Relaxed surfaces of Pt2SnGe (Pmmn)

Miller indices refer to the conventional cell with roughly a = 4.0 Å, b = 5.4 Å, c = 6.9 Å. A slab's termination, or an adsorbate's site, needn't be the most stable one. Unless it was free, the lattice is the bulk crystal's, which may come from another functional.

A (001) slab (4 Ge, 8 Pt and 4 Sn atoms), relaxed in RPBE:
16
Lattice="4.066 0 0 0 5.5023 0 0 0 27.1295" pbc="T T F"
Sn 1.017 1.376 7.233
Pt 3.05 0.002 8.643
Pt 3.05 2.749 8.643
Ge 1.017 4.127 9.379
Ge 3.05 1.376 10.768
Pt 1.017 0.001 11.657
Pt 1.017 2.751 11.657
Sn 3.05 4.127 12.996
Sn 1.017 1.376 14.133
Pt 3.05 -0.001 15.472
Pt 3.05 2.752 15.472
Ge 1.017 4.127 16.362
Ge 3.05 1.376 17.75
Pt 1.017 2.753 18.487
Pt 1.017 5.5 18.487
Sn 3.05 4.127 19.897

A (001) slab with H added as an adsorbate (8 Ge, 1 H, 16 Pt and 8 Sn atoms), relaxed in RPBE with the first 24 atoms held:
33
Lattice="4.066 5.5023 0 -4.066 5.5023 0 0 0 27.1295" pbc="T T F"
Sn 1.017 1.376 5.983
Sn 1.017 6.878 5.983
Pt -1.017 2.749 7.393
Pt -1.017 5.504 7.393
Pt 3.05 5.504 7.393
Pt -1.017 8.251 7.393
Ge -3.05 4.127 8.129
Ge 1.017 4.127 8.129
Ge -1.017 1.376 9.518
Ge -1.017 6.878 9.518
Pt 1.017 2.751 10.407
Pt -3.05 5.503 10.407
Pt 1.017 5.503 10.407
Pt 1.017 8.253 10.407
Sn -1.017 4.127 11.746
Sn 3.05 4.127 11.746
Sn 1.017 1.376 12.883
Sn 1.017 6.878 12.883
Pt -1.017 2.752 14.222
Pt -1.017 5.502 14.222
Pt 3.05 5.502 14.222
Pt -1.017 8.254 14.222
Ge -3.05 4.127 15.112
Ge 1.017 4.127 15.112
Ge -0.987 6.872 16.464
Ge 3.03 6.873 16.465
Pt 1.02 8.262 17.241
Pt 1.023 5.484 17.254
Pt 1.024 2.741 17.386
Pt -3.046 5.501 17.395
H -3.04 6.877 18.517
Sn -1.012 4.118 18.714
Sn -1.011 9.62 18.717

A (001) slab with H added as an adsorbate (8 Ge, 1 H, 16 Pt and 8 Sn atoms), relaxed in RPBE with the first 24 atoms held:
33
Lattice="4.066 5.5023 0 -4.066 5.5023 0 0 0 27.1295" pbc="T T F"
Sn 1.017 1.376 5.983
Sn 1.017 6.878 5.983
Pt -1.017 2.749 7.393
Pt -1.017 5.504 7.393
Pt 3.05 5.504 7.393
Pt -1.017 8.251 7.393
Ge -3.05 4.127 8.129
Ge 1.017 4.127 8.129
Ge -1.017 1.376 9.518
Ge -1.017 6.878 9.518
Pt 1.017 2.751 10.407
Pt -3.05 5.503 10.407
Pt 1.017 5.503 10.407
Pt 1.017 8.253 10.407
Sn -1.017 4.127 11.746
Sn 3.05 4.127 11.746
Sn 1.017 1.376 12.883
Sn 1.017 6.878 12.883
Pt -1.017 2.752 14.222
Pt -1.017 5.502 14.222
Pt 3.05 5.502 14.222
Pt -1.017 8.254 14.222
Ge -3.05 4.127 15.112
Ge 1.017 4.127 15.112
Ge -1.017 1.391 16.505
Ge -1.017 6.862 16.505
Pt 1.003 2.744 17.265
Pt -3.037 5.509 17.265
Pt 1.003 5.509 17.265
Pt 1.03 8.247 17.265
Sn 3.05 4.127 18.458
Sn -1.017 4.127 18.676
H 3.05 4.127 20.211

A (001) slab with CO added as an adsorbate (1 C, 8 Ge, 1 O, 16 Pt and 8 Sn atoms), relaxed in RPBE with the first 24 atoms held:
34
Lattice="4.066 5.5023 0 -4.066 5.5023 0 0 0 27.1295" pbc="T T F"
Sn 1.017 1.376 5.983
Sn 1.017 6.878 5.983
Pt -1.017 2.749 7.393
Pt -1.017 5.504 7.393
Pt 3.05 5.504 7.393
Pt -1.017 8.251 7.393
Ge -3.05 4.127 8.129
Ge 1.017 4.127 8.129
Ge -1.017 1.376 9.518
Ge -1.017 6.878 9.518
Pt 1.017 2.751 10.407
Pt -3.05 5.503 10.407
Pt 1.017 5.503 10.407
Pt 1.017 8.253 10.407
Sn -1.017 4.127 11.746
Sn 3.05 4.127 11.746
Sn 1.017 1.376 12.883
Sn 1.017 6.878 12.883
Pt -1.017 2.752 14.222
Pt -1.017 5.502 14.222
Pt 3.05 5.502 14.222
Pt -1.017 8.254 14.222
Ge -3.05 4.127 15.112
Ge 1.017 4.127 15.112
Ge -1.054 6.67 16.501
Ge 3.086 6.663 16.504
Pt 1.014 2.655 17.105
Pt 1.017 8.166 17.12
Pt 1.012 5.409 17.281
Pt -3.045 5.457 17.842
Sn -0.98 3.718 18.687
Sn -1.054 9.231 18.678
C -3.043 5.989 19.684
O -3.044 6.329 20.793

A (001) slab with CO added as an adsorbate (1 C, 8 Ge, 1 O, 16 Pt and 8 Sn atoms), relaxed in RPBE with the first 24 atoms held:
34
Lattice="4.066 5.5023 0 -4.066 5.5023 0 0 0 27.1295" pbc="T T F"
Sn 1.017 1.376 5.983
Sn 1.017 6.878 5.983
Pt -1.017 2.749 7.393
Pt -1.017 5.504 7.393
Pt 3.05 5.504 7.393
Pt -1.017 8.251 7.393
Ge -3.05 4.127 8.129
Ge 1.017 4.127 8.129
Ge -1.017 1.376 9.518
Ge -1.017 6.878 9.518
Pt 1.017 2.751 10.407
Pt -3.05 5.503 10.407
Pt 1.017 5.503 10.407
Pt 1.017 8.253 10.407
Sn -1.017 4.127 11.746
Sn 3.05 4.127 11.746
Sn 1.017 1.376 12.883
Sn 1.017 6.878 12.883
Pt -1.017 2.752 14.222
Pt -1.017 5.502 14.222
Pt 3.05 5.502 14.222
Pt -1.017 8.254 14.222
Ge -3.05 4.127 15.112
Ge 1.017 4.127 15.112
Ge -0.958 6.877 16.454
Ge 2.985 6.879 16.455
Pt 1.012 5.473 17.276
Pt 1.011 8.285 17.274
Pt 1.015 2.735 17.509
Pt -3.053 5.52 17.514
Sn -1.021 4.122 18.816
Sn 3.045 4.132 18.818
C -3.042 6.881 19.041
O -3.031 6.883 20.225

A (001) slab with CO added as an adsorbate (1 C, 8 Ge, 1 O, 16 Pt and 8 Sn atoms), relaxed in RPBE with the first 24 atoms held:
34
Lattice="4.066 5.5023 0 -4.066 5.5023 0 0 0 27.1295" pbc="T T F"
Sn 1.017 1.376 5.983
Sn 1.017 6.878 5.983
Pt -1.017 2.749 7.393
Pt -1.017 5.504 7.393
Pt 3.05 5.504 7.393
Pt -1.017 8.251 7.393
Ge -3.05 4.127 8.129
Ge 1.017 4.127 8.129
Ge -1.017 1.376 9.518
Ge -1.017 6.878 9.518
Pt 1.017 2.751 10.407
Pt -3.05 5.503 10.407
Pt 1.017 5.503 10.407
Pt 1.017 8.253 10.407
Sn -1.017 4.127 11.746
Sn 3.05 4.127 11.746
Sn 1.017 1.376 12.883
Sn 1.017 6.878 12.883
Pt -1.017 2.752 14.222
Pt -1.017 5.502 14.222
Pt 3.05 5.502 14.222
Pt -1.017 8.254 14.222
Ge -3.05 4.127 15.112
Ge 1.017 4.127 15.112
Ge -1.017 1.376 16.51
Ge -1.017 6.878 16.51
Pt 1.016 2.751 17.24
Pt -3.05 5.502 17.24
Pt 1.016 5.502 17.24
Pt 1.016 8.254 17.24
Sn -1.017 4.127 18.636
Sn 3.048 4.127 18.634
C -0.329 9.629 23.191
O 0.804 9.629 23.316

A (001) slab (8 Ge, 16 Pt and 8 Sn atoms), relaxed in RPBE with the first 24 atoms held:
32
Lattice="4.066 5.5023 0 -4.066 5.5023 0 0 0 27.1295" pbc="T T F"
Sn 1.017 1.376 5.983
Sn 1.017 6.878 5.983
Pt -1.017 2.749 7.393
Pt -1.017 5.504 7.393
Pt 3.05 5.504 7.393
Pt -1.017 8.251 7.393
Ge -3.05 4.127 8.129
Ge 1.017 4.127 8.129
Ge -1.017 1.376 9.518
Ge -1.017 6.878 9.518
Pt 1.017 2.751 10.407
Pt -3.05 5.503 10.407
Pt 1.017 5.503 10.407
Pt 1.017 8.253 10.407
Sn -1.017 4.127 11.746
Sn 3.05 4.127 11.746
Sn 1.017 1.376 12.883
Sn 1.017 6.878 12.883
Pt -1.017 2.752 14.222
Pt -1.017 5.502 14.222
Pt 3.05 5.502 14.222
Pt -1.017 8.254 14.222
Ge -3.05 4.127 15.112
Ge 1.017 4.127 15.112
Ge -1.017 1.376 16.51
Ge -1.017 6.878 16.51
Pt 1.016 2.751 17.24
Pt -3.05 5.502 17.24
Pt 1.016 5.502 17.24
Pt 1.016 8.254 17.24
Sn -1.017 4.127 18.636
Sn 3.048 4.127 18.634
